Relaxed structures from a DFT study of the Σ65 (11 3 0)[001] symmetric tilt grain boundary in bcc Mo

They can include metastable forms and reference structures, such as a clean host or a free molecule. Learned potentials proposed many of the starting structures, and made any amorphous part.

One form of the boundary (Mo110), relaxed in r2SCAN:
110
Lattice="3.1508 0 0 -1.5754 17.9622 0 0 0 30.8946" pbc="T T T"
Mo 1.388 8.561 -0.003
Mo -0.188 13.562 0.293
Mo 2.958 0.551 0.508
Mo 1.39 5.51 0.759
Mo -0.192 10.494 1.086
Mo 1.383 15.497 1.401
Mo 1.383 2.458 1.584
Mo -0.175 7.472 1.925
Mo 1.376 12.454 2.194
Mo -0.198 17.398 2.483
Mo -0.192 4.379 2.622
Mo 1.369 9.382 3.063
Mo -0.158 14.423 3.32
Mo 2.939 1.342 3.554
Mo 1.397 6.372 3.755
Mo -0.277 11.328 4.014
Mo 1.337 16.283 4.531
Mo 1.377 3.212 4.613
Mo -0.047 8.38 5.158
Mo 1.52 13.386 5.174
Mo 1.269 0.211 5.478
Mo -0.208 5.123 5.475
Mo 0.164 11.669 6.49
Mo -0.007 2.162 6.711
Mo 1.613 6.911 6.75
Mo 0.046 14.927 6.784
Mo 1.735 9.814 7.378
Mo 1.924 0.062 7.93
Mo 0.28 4.933 7.941
Mo 1.73 13.002 8.203
Mo 0.134 8.014 8.599
Mo 1.795 3.018 8.865
Mo -1.34 16.036 8.874
Mo 0.166 11.042 9.373
Mo 1.771 6.081 9.748
Mo 0.231 1.104 9.858
Mo 0.173 14.128 10.042
Mo 1.743 9.132 10.478
Mo 0.201 4.12 10.837
Mo 0.207 17.126 10.915
Mo 1.748 12.185 11.228
Mo 0.179 7.194 11.626
Mo 1.777 2.188 11.855
Mo 1.774 15.216 11.997
Mo 0.181 10.244 12.394
Mo 1.768 5.244 12.727
Mo 0.199 0.265 12.895
Mo 0.186 13.289 13.142
Mo 1.76 8.303 13.523
Mo 0.196 3.29 13.813
Mo 0.201 16.312 13.975
Mo 1.76 11.347 14.299
Mo 0.191 6.347 14.643
Mo 1.777 1.363 14.884
Mo 1.769 14.393 15.069
Mo 0.187 9.401 15.444
Mo 1.763 4.4 15.74
Mo -1.383 17.411 15.955
Mo 0.185 12.452 16.206
Mo 1.767 7.468 16.533
Mo 0.192 2.465 16.848
Mo 0.193 15.504 17.032
Mo 1.75 10.49 17.373
Mo 0.199 5.508 17.641
Mo 1.774 0.564 17.93
Mo 1.768 13.583 18.069
Mo 0.206 8.58 18.511
Mo 1.733 3.539 18.767
Mo -1.363 16.621 19.001
Mo 0.178 11.591 19.202
Mo 1.853 6.634 19.462
Mo 0.239 1.679 19.978
Mo 0.198 14.75 20.06
Mo 0.056 4.576 20.622
Mo 1.622 9.582 20.605
Mo 1.784 12.84 20.922
Mo 0.307 17.752 20.926
Mo 1.412 6.293 21.937
Mo 1.53 3.036 22.231
Mo -0.038 11.051 22.198
Mo 1.582 15.8 22.159
Mo -0.16 8.149 22.825
Mo 1.296 13.029 23.388
Mo -0.348 17.9 23.378
Mo -0.155 4.96 23.651
Mo 1.441 9.948 24.046
Mo 2.915 1.927 24.321
Mo -0.22 14.945 24.313
Mo 1.41 6.92 24.821
Mo -0.196 11.881 25.195
Mo 1.345 16.858 25.305
Mo 1.402 3.834 25.49
Mo -0.168 8.83 25.926
Mo 1.374 13.842 26.284
Mo 1.368 0.836 26.363
Mo -0.173 5.778 26.675
Mo 1.396 10.768 27.073
Mo -0.202 15.774 27.302
Mo -0.198 2.746 27.445
Mo 1.395 7.718 27.841
Mo -0.193 12.718 28.175
Mo 1.376 17.697 28.342
Mo 1.39 4.673 28.589
Mo -0.184 9.659 28.971
Mo 1.379 14.673 29.261
Mo 1.375 1.65 29.422
Mo -0.185 6.615 29.746
Mo 1.384 11.616 30.091
Mo -0.202 16.599 30.331
Mo -0.193 3.569 30.517

One form of the boundary (Mo106), relaxed in r2SCAN:
106
Lattice="3.1508 0 0 -1.5754 17.9622 0 0 0 29.7943" pbc="T T T"
Mo 2.147 10.669 0.055
Mo 0.571 15.624 0.226
Mo 0.58 2.609 0.542
Mo 2.151 7.589 0.862
Mo 0.57 12.6 1.132
Mo -0.992 17.55 1.332
Mo 2.16 4.539 1.678
Mo 0.582 9.544 1.967
Mo -1.002 14.516 2.173
Mo 2.159 1.514 2.479
Mo 0.578 6.464 2.784
Mo -0.985 11.507 3.093
Mo 0.573 16.455 3.264
Mo 0.577 3.424 3.607
Mo 2.151 8.396 3.823
Mo 0.555 13.412 4.189
Mo 0.62 0.445 4.39
Mo 2.135 5.331 4.721
Mo 0.592 10.407 4.93
Mo -1.092 15.346 5.117
Mo 2.112 2.299 5.622
Mo 0.576 7.205 5.802
Mo -0.835 12.414 6.313
Mo 0.733 17.395 6.279
Mo 0.468 4.169 6.624
Mo 2.141 9.134 6.64
Mo -0.6 15.671 7.595
Mo 0.844 0.965 7.913
Mo 2.357 6.13 7.867
Mo 0.832 10.931 7.904
Mo 0.965 13.831 8.517
Mo 1.143 4.054 9.079
Mo -0.482 8.934 9.078
Mo 0.96 17.002 9.322
Mo -0.641 12.023 9.74
Mo 2.617 2.068 10.015
Mo 1.024 7.016 10.007
Mo -0.606 15.052 10.498
Mo 1.002 10.084 10.888
Mo 2.607 5.101 11.004
Mo 0.978 0.166 11.178
Mo 0.972 13.142 11.613
Mo -0.567 8.122 11.972
Mo 1.01 3.161 12.064
Mo 0.977 16.19 12.362
Mo -0.59 11.204 12.756
Mo 1.009 6.19 12.998
Mo 2.579 1.252 13.14
Mo -0.591 14.253 13.523
Mo 0.998 9.249 13.864
Mo 2.583 4.266 14.039
Mo -0.587 17.289 14.287
Mo 0.991 12.316 14.653
Mo -0.572 7.294 14.953
Mo 1.004 2.339 15.123
Mo 0.995 15.353 15.439
Mo -0.576 10.373 15.759
Mo 1.005 5.362 16.03
Mo 2.567 0.412 16.229
Mo -0.585 13.423 16.575
Mo 0.994 8.419 16.864
Mo 2.577 3.446 17.07
Mo -0.584 16.448 17.376
Mo 0.997 11.498 17.681
Mo 2.561 6.455 17.991
Mo 1.002 1.507 18.161
Mo 0.998 14.539 18.504
Mo -0.575 9.566 18.72
Mo 1.02 4.551 19.086
Mo 0.955 17.517 19.287
Mo -0.56 12.631 19.619
Mo 0.983 7.555 19.828
Mo 2.667 2.616 20.014
Mo -0.537 15.663 20.519
Mo 0.999 10.757 20.699
Mo 0.842 0.567 21.176
Mo 2.41 5.548 21.21
Mo -0.565 8.829 21.537
Mo 1.108 13.793 21.521
Mo 2.176 2.291 22.492
Mo 0.744 7.031 22.801
Mo -0.781 11.832 22.764
Mo 0.731 16.997 22.811
Mo 0.61 4.131 23.414
Mo 2.057 9.028 23.975
Mo 0.432 13.908 23.976
Mo 0.615 0.96 24.219
Mo 2.217 5.939 24.637
Mo 0.552 10.946 24.904
Mo -1.042 15.894 24.912
Mo 2.181 2.91 25.395
Mo 0.573 7.878 25.785
Mo -1.032 12.862 25.901
Mo 0.598 17.796 26.075
Mo 0.603 4.82 26.51
Mo 2.142 9.84 26.869
Mo 0.565 14.801 26.962
Mo 0.599 1.772 27.259
Mo 2.166 6.758 27.653
Mo 0.567 11.772 27.895
Mo -1.003 16.71 28.037
Mo 2.166 3.709 28.42
Mo 0.577 8.713 28.761
Mo -1.008 13.696 28.936
Mo 2.163 0.673 29.184
Mo 0.584 5.647 29.551

One form of the boundary (Mo108), relaxed in r2SCAN:
108
Lattice="3.1508 0 0 -1.5754 17.9622 0 0 0 30.3451" pbc="T T T"
Mo 1.327 17.561 0.061
Mo 1.335 4.558 0.186
Mo -0.219 9.521 0.615
Mo 1.325 14.516 0.998
Mo 1.319 1.523 1.091
Mo -0.238 6.493 1.326
Mo 1.337 11.469 1.804
Mo -0.257 16.44 2.039
Mo -0.25 3.446 2.132
Mo 1.356 8.441 2.514
Mo -0.241 13.404 2.944
Mo 2.902 0.401 3.069
Mo 1.345 5.391 3.228
Mo -0.228 10.384 3.729
Mo 1.32 15.326 4.019
Mo 1.333 2.333 4.091
Mo -0.208 7.357 4.4
Mo 1.33 12.298 4.885
Mo -0.259 17.244 5.033
Mo -0.238 4.262 5.096
Mo 1.385 9.304 5.644
Mo -0.269 14.225 5.999
Mo 2.882 1.23 6.055
Mo 1.356 6.245 6.201
Mo -0.274 11.178 6.896
Mo 1.336 3.139 7.066
Mo 1.294 16.141 7.054
Mo -0.114 8.22 7.501
Mo -0.284 5.048 7.94
Mo 1.215 13.1 7.912
Mo 1.201 0.155 7.953
Mo 0 2.17 9.151
Mo 1.575 6.96 9.151
Mo 1.575 10.056 9.151
Mo 0 15.101 9.151
Mo 1.949 0.155 10.349
Mo 0.284 5.048 10.363
Mo 1.936 13.1 10.39
Mo 0.114 8.22 10.802
Mo 1.815 3.139 11.236
Mo -1.294 16.141 11.248
Mo 0.274 11.178 11.406
Mo 1.794 6.245 12.101
Mo 0.269 1.23 12.248
Mo 0.269 14.225 12.303
Mo 1.766 9.304 12.658
Mo 0.238 4.262 13.206
Mo 0.259 17.244 13.27
Mo 1.821 12.298 13.417
Mo 0.208 7.357 13.902
Mo 1.818 2.333 14.212
Mo -1.32 15.326 14.283
Mo 0.228 10.384 14.573
Mo 1.806 5.391 15.074
Mo 0.249 0.401 15.233
Mo 0.241 13.404 15.359
Mo 1.795 8.441 15.788
Mo 0.25 3.446 16.17
Mo 0.257 16.44 16.264
Mo 1.814 11.469 16.498
Mo 0.238 6.493 16.977
Mo 1.832 1.523 17.211
Mo 1.825 14.516 17.304
Mo 0.219 9.521 17.687
Mo 1.816 4.558 18.116
Mo -1.327 17.561 18.241
Mo 0.23 12.571 18.401
Mo 1.804 7.579 18.902
Mo 0.255 2.636 19.191
Mo 0.242 15.629 19.263
Mo 1.783 10.605 19.573
Mo 0.245 5.664 20.058
Mo 1.834 0.719 20.205
Mo 1.813 13.7 20.269
Mo 0.191 8.658 20.817
Mo 1.845 3.737 21.172
Mo -1.307 16.732 21.227
Mo 0.219 11.717 21.374
Mo 1.849 6.785 22.069
Mo 0.282 1.822 22.227
Mo 0.239 14.823 22.239
Mo 1.69 9.742 22.673
Mo 0.36 4.863 23.085
Mo 1.86 12.914 23.112
Mo 0.374 17.807 23.126
Mo 1.575 2.861 24.324
Mo 0 7.907 24.324
Mo 0 11.002 24.324
Mo 1.575 15.792 24.324
Mo 1.291 12.914 25.535
Mo -0.374 17.807 25.522
Mo -0.36 4.863 25.563
Mo 1.461 9.742 25.974
Mo 2.869 1.822 26.421
Mo -0.239 14.823 26.409
Mo 1.302 6.785 26.579
Mo -0.219 11.717 27.274
Mo 1.307 16.732 27.42
Mo 1.306 3.737 27.476
Mo -0.191 8.658 27.831
Mo 1.317 0.719 28.442
Mo 1.337 13.7 28.379
Mo -0.245 5.664 28.59
Mo 1.368 10.605 29.074
Mo -0.242 15.629 29.384
Mo 2.896 2.636 29.456
Mo 1.347 7.579 29.746
Mo -0.23 12.571 30.247

One form of the boundary (Mo210), relaxed in r2SCAN:
210
Lattice="6.3016 0 0 1.5754 17.9622 0 0 0 29.567" pbc="T T T"
Mo 1.354 13.215 0.098
Mo 4.505 13.212 0.092
Mo 1.361 0.224 0.277
Mo 4.506 0.221 0.271
Mo 2.947 5.201 0.597
Mo 6.098 5.198 0.589
Mo 1.358 10.182 0.978
Mo 4.509 10.185 0.979
Mo 2.93 15.143 1.139
Mo 6.082 15.14 1.144
Mo 2.945 2.157 1.376
Mo 6.098 2.162 1.383
Mo 4.529 7.146 1.747
Mo 1.378 7.141 1.751
Mo 6.08 12.098 2.044
Mo 2.929 12.103 2.052
Mo 4.508 17.073 2.232
Mo 7.661 17.066 2.171
Mo 1.377 4.085 2.511
Mo 4.525 4.088 2.513
Mo 2.954 9.093 2.922
Mo 6.105 9.093 2.925
Mo 4.486 14.045 3.111
Mo 1.338 14.052 3.117
Mo 1.375 1.043 3.289
Mo 4.49 1.037 3.271
Mo 2.953 6.004 3.607
Mo 6.102 6 3.602
Mo 1.326 11.004 4.071
Mo 4.475 10.997 4.076
Mo 2.959 15.987 4.142
Mo 6.081 15.969 4.153
Mo 2.99 2.967 4.405
Mo 6.098 2.966 4.415
Mo 1.388 7.977 4.766
Mo 4.536 7.967 4.765
Mo 2.79 12.993 5.018
Mo 5.966 12.964 4.99
Mo 7.549 17.897 5.047
Mo 4.458 17.826 5.359
Mo 1.363 4.82 5.571
Mo 4.525 4.775 5.605
Mo 1.487 1.94 6.183
Mo 3.097 9.935 6.164
Mo 6.247 9.929 6.167
Mo 4.713 15.009 6.201
Mo 1.569 15.111 6.195
Mo 4.49 1.773 6.314
Mo 2.935 6.664 6.487
Mo 6.085 6.661 6.485
Mo 0.259 0.197 7.44
Mo 6.592 13.179 7.439
Mo 3.426 13.152 7.463
Mo 3.165 3.533 7.739
Mo 6.302 3.481 7.725
Mo 1.625 8.429 7.781
Mo 4.773 8.426 7.782
Mo 6.42 16.321 8.09
Mo 3.377 16.251 8.18
Mo 1.802 11.313 8.432
Mo 4.963 11.308 8.421
Mo 3.461 6.402 8.949
Mo 6.615 6.397 8.944
Mo 1.881 1.472 9.043
Mo 4.923 1.496 9.063
Mo 1.782 14.407 9.276
Mo 4.942 14.39 9.293
Mo 3.314 9.468 9.653
Mo 6.466 9.467 9.651
Mo 1.812 4.471 9.864
Mo 4.974 4.474 9.861
Mo 4.949 17.454 10.071
Mo 1.797 17.425 10.173
Mo 3.354 12.462 10.426
Mo 6.501 12.465 10.418
Mo 1.795 7.519 10.784
Mo 4.946 7.521 10.786
Mo 0.225 2.544 10.905
Mo 3.367 2.569 10.93
Mo 3.361 15.514 11.21
Mo 6.505 15.52 11.194
Mo 4.927 10.557 11.543
Mo 1.776 10.554 11.551
Mo 3.372 5.577 11.87
Mo 6.522 5.564 11.87
Mo 1.793 0.605 12.032
Mo 4.94 0.607 12.034
Mo 1.774 13.593 12.315
Mo 4.928 13.585 12.333
Mo 3.356 8.622 12.699
Mo 6.507 8.619 12.694
Mo 1.798 3.651 12.897
Mo 4.944 3.654 12.893
Mo 1.789 16.629 13.147
Mo 4.941 16.634 13.113
Mo 3.359 11.656 13.473
Mo 6.51 11.652 13.472
Mo 1.793 6.688 13.798
Mo 4.946 6.687 13.8
Mo 0.216 1.723 13.953
Mo 3.368 1.722 13.98
Mo 3.357 14.695 14.25
Mo 6.505 14.696 14.245
Mo 1.78 9.714 14.624
Mo 4.93 9.716 14.618
Mo 3.372 4.75 14.875
Mo 6.523 4.747 14.882
Mo 3.371 17.742 15.054
Mo 6.516 17.738 15.061
Mo 1.779 12.764 15.373
Mo 4.93 12.761 15.38
Mo 3.368 7.777 15.763
Mo 6.519 7.781 15.762
Mo 1.795 2.822 15.927
Mo 4.947 2.82 15.922
Mo 1.779 15.8 16.167
Mo 4.932 15.806 16.159
Mo 3.348 10.816 16.53
Mo 6.499 10.821 16.534
Mo 1.797 5.865 16.828
Mo 4.948 5.859 16.835
Mo 0.216 0.896 16.954
Mo 3.369 0.89 17.015
Mo 3.352 13.874 17.297
Mo 6.5 13.877 17.295
Mo 1.772 8.869 17.709
Mo 4.923 8.869 17.706
Mo 3.391 3.917 17.894
Mo 6.539 3.911 17.9
Mo 3.387 16.925 18.055
Mo 6.502 16.919 18.073
Mo 1.775 11.962 18.385
Mo 4.924 11.959 18.39
Mo 1.796 1.993 18.936
Mo 4.918 1.976 18.926
Mo 3.402 6.965 18.859
Mo 6.55 6.958 18.854
Mo 1.779 14.996 19.199
Mo 4.887 14.995 19.189
Mo 3.341 9.995 19.549
Mo 6.489 9.985 19.549
Mo 0.328 0.065 19.831
Mo 1.911 4.999 19.773
Mo 5.087 4.97 19.802
Mo 3.419 0.136 20.143
Mo 6.514 13.142 20.355
Mo 3.351 13.187 20.388
Mo 4.78 8.027 20.948
Mo 6.308 2.851 20.978
Mo 3.164 2.953 20.984
Mo 1.63 8.033 20.951
Mo 6.39 16.022 20.966
Mo 3.387 16.189 21.098
Mo 1.792 11.301 21.268
Mo 4.942 11.299 21.27
Mo 1.285 4.783 22.223
Mo 4.451 4.81 22.246
Mo 7.618 17.765 22.223
Mo 4.712 14.43 22.522
Mo 1.575 14.481 22.509
Mo 3.104 9.536 22.566
Mo 6.252 9.533 22.564
Mo 1.457 1.641 22.874
Mo 4.5 1.711 22.963
Mo 6.075 6.649 23.216
Mo 2.914 6.654 23.205
Mo 1.262 11.566 23.727
Mo 4.416 11.56 23.733
Mo 2.954 16.467 23.847
Mo 5.996 16.491 23.826
Mo 2.935 3.573 24.076
Mo 6.095 3.556 24.059
Mo 1.411 8.495 24.435
Mo 4.563 8.494 24.437
Mo 2.903 13.488 24.644
Mo 6.064 13.491 24.647
Mo 2.928 0.508 24.854
Mo 6.08 0.537 24.957
Mo 1.376 5.497 25.202
Mo 4.523 5.5 25.209
Mo 2.931 10.441 25.569
Mo 6.082 10.443 25.567
Mo 4.51 15.393 25.714
Mo 7.652 15.418 25.689
Mo 1.372 2.442 25.978
Mo 4.516 2.449 25.993
Mo 2.95 7.405 26.327
Mo 6.101 7.408 26.335
Mo 1.355 12.398 26.653
Mo 4.505 12.385 26.654
Mo 2.937 17.355 26.818
Mo 6.084 17.357 26.816
Mo 2.949 4.377 27.116
Mo 6.102 4.369 27.098
Mo 1.369 9.343 27.478
Mo 4.521 9.34 27.482
Mo 2.932 14.308 27.676
Mo 6.079 14.311 27.681
Mo 2.936 1.328 27.897
Mo 6.088 1.333 27.93
Mo 1.367 6.31 28.256
Mo 4.518 6.307 28.256
Mo 2.931 11.275 28.583
Mo 6.084 11.274 28.581
Mo 7.661 16.239 28.736
Mo 4.508 16.241 28.763
Mo 1.372 3.266 29.029
Mo 4.52 3.267 29.033
Mo 2.947 8.246 29.402
Mo 6.097 8.248 29.407

One form of the boundary (Mo206), relaxed in r2SCAN:
206
Lattice="6.3016 0 0 -1.5754 17.9622 0 0 0 29.0095" pbc="T T T"
Mo -0.986 12.523 0.322
Mo 2.16 12.523 0.322
Mo 0.567 17.461 0.565
Mo 3.716 17.456 0.563
Mo 0.576 4.416 0.731
Mo 3.728 4.424 0.739
Mo 2.163 9.43 1.047
Mo 5.312 9.431 1.051
Mo 3.733 14.447 1.458
Mo 0.58 14.458 1.454
Mo 0.564 1.401 1.629
Mo 3.716 1.399 1.624
Mo 2.156 6.359 1.837
Mo 5.31 6.366 1.849
Mo 0.599 11.424 2.196
Mo 3.745 11.394 2.208
Mo -1.006 16.359 2.55
Mo 2.145 16.356 2.551
Mo 2.136 3.308 2.659
Mo 5.292 3.312 2.668
Mo 3.735 8.276 2.875
Mo 0.578 8.312 2.963
Mo -0.961 13.381 3.388
Mo 2.202 13.378 3.387
Mo 2.124 0.304 3.632
Mo 5.273 0.301 3.632
Mo 0.556 5.267 3.75
Mo 3.716 5.277 3.758
Mo 2.103 10.281 3.982
Mo 5.348 10.285 3.975
Mo 0.538 15.248 4.597
Mo 3.688 15.243 4.601
Mo 0.535 2.194 4.676
Mo 3.691 2.199 4.669
Mo 2.144 7.176 4.85
Mo 5.395 7.233 4.911
Mo 0.706 12.297 5.208
Mo 3.862 12.275 5.221
Mo 2.055 4.11 5.581
Mo 5.192 4.133 5.601
Mo 3.664 9.085 5.603
Mo -1.119 17.162 5.57
Mo 2.033 17.159 5.572
Mo -0.683 10.828 6.727
Mo 2.36 1.186 6.817
Mo 5.51 1.18 6.808
Mo 0.784 6.027 6.795
Mo 3.939 6.105 6.813
Mo 2.374 10.95 6.803
Mo -0.773 14.023 6.816
Mo 2.395 14.069 6.846
Mo 0.979 8.899 7.577
Mo 2.706 4.087 8.016
Mo 5.84 4.059 8.038
Mo 4.194 9.009 7.967
Mo -0.44 17.115 8.045
Mo 2.71 17.127 8.05
Mo 0.888 12.186 8.389
Mo 4.085 12.166 8.374
Mo -0.598 7.087 8.798
Mo 2.523 7.109 8.794
Mo 1.043 2.135 8.957
Mo 4.19 2.141 8.959
Mo 1.042 15.173 9.014
Mo 4.189 15.165 9.007
Mo -0.572 10.187 9.636
Mo 2.522 10.194 9.611
Mo 1.019 5.18 9.886
Mo 4.167 5.186 9.889
Mo 2.606 0.234 9.984
Mo 5.758 0.23 9.986
Mo -0.614 13.29 10.217
Mo 2.542 13.286 10.217
Mo 0.986 8.234 10.682
Mo 4.134 8.216 10.752
Mo 2.587 3.234 10.96
Mo 5.738 3.23 10.968
Mo -0.566 16.277 11.064
Mo 2.586 16.276 11.061
Mo 0.974 11.34 11.416
Mo 4.125 11.338 11.42
Mo 2.567 6.288 11.801
Mo 5.718 6.285 11.804
Mo 1.012 1.318 11.995
Mo 4.162 1.317 11.998
Mo 1.001 14.372 12.159
Mo 4.152 14.372 12.157
Mo -0.589 9.366 12.578
Mo 2.56 9.37 12.57
Mo 0.999 4.34 12.898
Mo 4.149 4.345 12.898
Mo 1.01 17.375 13.05
Mo 4.161 17.374 13.055
Mo -0.585 12.444 13.308
Mo 2.565 12.447 13.305
Mo 0.992 7.4 13.697
Mo 4.144 7.393 13.704
Mo 2.585 2.41 13.987
Mo 5.74 2.411 13.99
Mo -0.563 15.468 14.135
Mo 2.589 15.468 14.136
Mo 0.992 10.498 14.427
Mo 4.146 10.488 14.449
Mo 2.566 5.439 14.827
Mo 5.712 5.439 14.826
Mo 1.01 0.506 15.068
Mo 4.16 0.501 15.069
Mo 0.998 13.538 15.244
Mo 4.15 13.546 15.236
Mo -0.586 8.531 15.556
Mo 2.563 8.532 15.552
Mo 0.993 3.516 15.963
Mo 4.146 3.504 15.958
Mo 1.01 16.563 16.129
Mo 4.162 16.561 16.133
Mo 2.57 11.604 16.342
Mo -0.584 11.596 16.353
Mo 4.127 6.539 16.701
Mo 0.981 6.568 16.713
Mo 2.581 1.606 17.056
Mo 5.732 1.604 17.054
Mo -0.566 14.651 17.173
Mo 2.59 14.654 17.164
Mo 0.992 9.686 17.38
Mo 4.149 9.651 17.467
Mo 2.524 4.584 17.892
Mo 5.687 4.581 17.893
Mo -0.547 17.661 18.137
Mo 2.602 17.658 18.137
Mo 1.01 12.685 18.263
Mo 4.17 12.695 18.255
Mo -0.622 7.677 18.48
Mo 2.623 7.681 18.487
Mo 1.038 2.719 19.106
Mo 4.188 2.714 19.102
Mo 1.035 15.764 19.174
Mo 4.192 15.769 19.18
Mo -0.669 10.729 19.416
Mo 2.583 10.786 19.354
Mo 0.864 5.687 19.725
Mo 4.021 5.665 19.713
Mo 2.694 0.804 20.077
Mo 5.845 0.801 20.075
Mo 1.063 8.878 20.108
Mo -0.466 13.829 20.106
Mo 2.671 13.852 20.085
Mo 5.409 7.134 21.231
Mo 5.499 3.94 21.32
Mo 2.352 7.012 21.308
Mo 0.788 11.858 21.318
Mo 3.942 11.935 21.3
Mo -0.784 16.782 21.313
Mo 2.366 16.776 21.322
Mo 2.331 3.894 21.35
Mo 3.747 9.063 22.082
Mo 5.166 0.848 22.55
Mo 0.532 8.953 22.472
Mo -1.114 13.903 22.543
Mo 2.02 13.875 22.52
Mo 2.016 0.835 22.555
Mo 0.641 5.796 22.878
Mo 3.838 5.777 22.894
Mo 2.203 10.853 23.299
Mo 5.324 10.876 23.303
Mo 0.537 2.797 23.512
Mo 3.684 2.789 23.519
Mo 0.537 15.821 23.464
Mo 3.683 15.827 23.462
Mo 2.204 7.769 24.116
Mo 5.298 7.775 24.141
Mo 0.559 12.776 24.393
Mo 3.707 12.782 24.391
Mo -1.032 17.732 24.491
Mo 2.12 17.728 24.489
Mo 2.184 4.676 24.722
Mo 5.34 4.672 24.722
Mo 3.74 9.728 25.186
Mo 0.592 9.746 25.257
Mo -1.012 14.732 25.473
Mo 2.139 14.728 25.465
Mo 2.14 1.687 25.566
Mo 5.292 1.685 25.568
Mo 0.601 6.624 25.924
Mo 3.752 6.622 25.921
Mo -0.992 11.677 26.309
Mo 2.159 11.674 26.306
Mo 0.565 16.645 26.502
Mo 3.714 16.644 26.499
Mo 0.574 3.59 26.662
Mo 3.725 3.59 26.664
Mo 2.167 8.592 27.074
Mo 5.316 8.596 27.083
Mo 0.577 13.617 27.403
Mo 3.727 13.622 27.402
Mo 0.565 0.588 27.56
Mo 3.716 0.587 27.555
Mo 2.161 5.515 27.809
Mo 5.311 5.518 27.813
Mo 0.582 10.569 28.209
Mo 3.734 10.563 28.201
Mo -1.014 15.551 28.495
Mo 2.141 15.552 28.492
Mo 2.137 2.495 28.64
Mo 5.29 2.494 28.639
Mo 3.734 7.464 28.932
Mo 0.58 7.475 28.954

The cleaved cell (Mo108), relaxed in r2SCAN:
108
Lattice="3.1508 0 0 -1.5754 17.9622 0 0 0 43.3451" pbc="T T F"
Mo 0.231 5.017 7.003
Mo 1.805 0.081 7.238
Mo 1.805 13.024 7.493
Mo 0.227 8.097 7.813
Mo 1.804 3.263 7.903
Mo -1.346 16.253 8.11
Mo 0.229 11.254 8.418
Mo 1.802 6.245 8.723
Mo 0.23 1.266 8.946
Mo 0.23 14.248 9.164
Mo 1.802 9.243 9.503
Mo 0.229 4.276 9.868
Mo 0.23 17.289 10.07
Mo 1.803 12.292 10.344
Mo 0.225 7.317 10.726
Mo 1.805 2.355 10.926
Mo 1.804 15.343 11.118
Mo 0.226 10.348 11.452
Mo 1.805 5.39 11.792
Mo 0.231 0.438 12.004
Mo 0.226 13.415 12.233
Mo 1.8 8.418 12.609
Mo 0.237 3.47 12.901
Mo 0.235 16.479 13.063
Mo 1.8 11.464 13.359
Mo 0.232 6.484 13.769
Mo 1.816 1.554 13.958
Mo 1.806 14.538 14.125
Mo 0.216 9.509 14.521
Mo 1.811 4.564 14.871
Mo -1.338 17.586 15.025
Mo 0.225 12.58 15.239
Mo 1.802 7.572 15.704
Mo 0.245 2.652 15.95
Mo 0.234 15.652 16.061
Mo 1.778 10.599 16.397
Mo 0.237 5.662 16.846
Mo 1.824 0.736 16.975
Mo 1.804 13.711 17.076
Mo 0.187 8.644 17.634
Mo 1.839 3.74 17.948
Mo -1.313 16.746 18.022
Mo 0.215 11.713 18.192
Mo 1.843 6.77 18.869
Mo 0.277 1.831 19
Mo 0.235 14.837 19.042
Mo 1.691 9.728 19.481
Mo 0.344 4.851 19.88
Mo 1.844 12.919 19.909
Mo 0.36 17.824 19.913
Mo 1.588 2.841 21.117
Mo 0.007 7.899 21.141
Mo 0.008 11.004 21.125
Mo 1.58 15.807 21.122
Mo 1.325 12.919 22.327
Mo -0.342 17.823 22.325
Mo -0.326 4.84 22.369
Mo 1.479 9.732 22.754
Mo 2.889 1.825 23.244
Mo -0.216 14.834 23.196
Mo 1.329 6.767 23.363
Mo -0.196 11.711 24.059
Mo 1.332 16.745 24.224
Mo 1.333 3.736 24.294
Mo -0.169 8.639 24.608
Mo 1.365 13.711 25.154
Mo 1.345 0.73 25.262
Mo -0.219 5.655 25.403
Mo 1.39 10.593 25.834
Mo -0.217 15.64 26.175
Mo -0.228 2.646 26.292
Mo 1.368 7.563 26.526
Mo -0.205 12.569 27.01
Mo 1.356 17.584 27.226
Mo 1.36 4.559 27.369
Mo -0.2 9.505 27.721
Mo 1.361 14.542 28.108
Mo 1.352 1.548 28.275
Mo -0.214 6.481 28.491
Mo 1.368 11.461 28.881
Mo -0.217 16.469 29.181
Mo -0.22 3.468 29.354
Mo 1.37 8.408 29.611
Mo -0.209 13.414 30.009
Mo 2.938 0.439 30.248
Mo 1.365 5.381 30.434
Mo -0.207 10.358 30.78
Mo 1.363 15.355 31.108
Mo 1.363 2.357 31.307
Mo -0.208 7.315 31.565
Mo 1.367 12.29 31.925
Mo -0.212 17.273 32.208
Mo -0.211 4.275 32.402
Mo 1.365 9.246 32.645
Mo -0.211 14.23 33.015
Mo 2.939 1.252 33.249
Mo 1.365 6.196 33.472
Mo -0.209 11.178 33.874
Mo 1.363 16.185 34.173
Mo 1.364 3.186 34.37
Mo -0.209 8.169 34.635
Mo 1.365 13.198 34.95
Mo 1.363 0.224 35.221
Mo -0.211 5.18 35.434
Mo 1.366 10.021 35.553
Mo -0.214 14.971 35.858
Mo 2.937 2.009 36.087
Mo 1.363 6.922 36.342
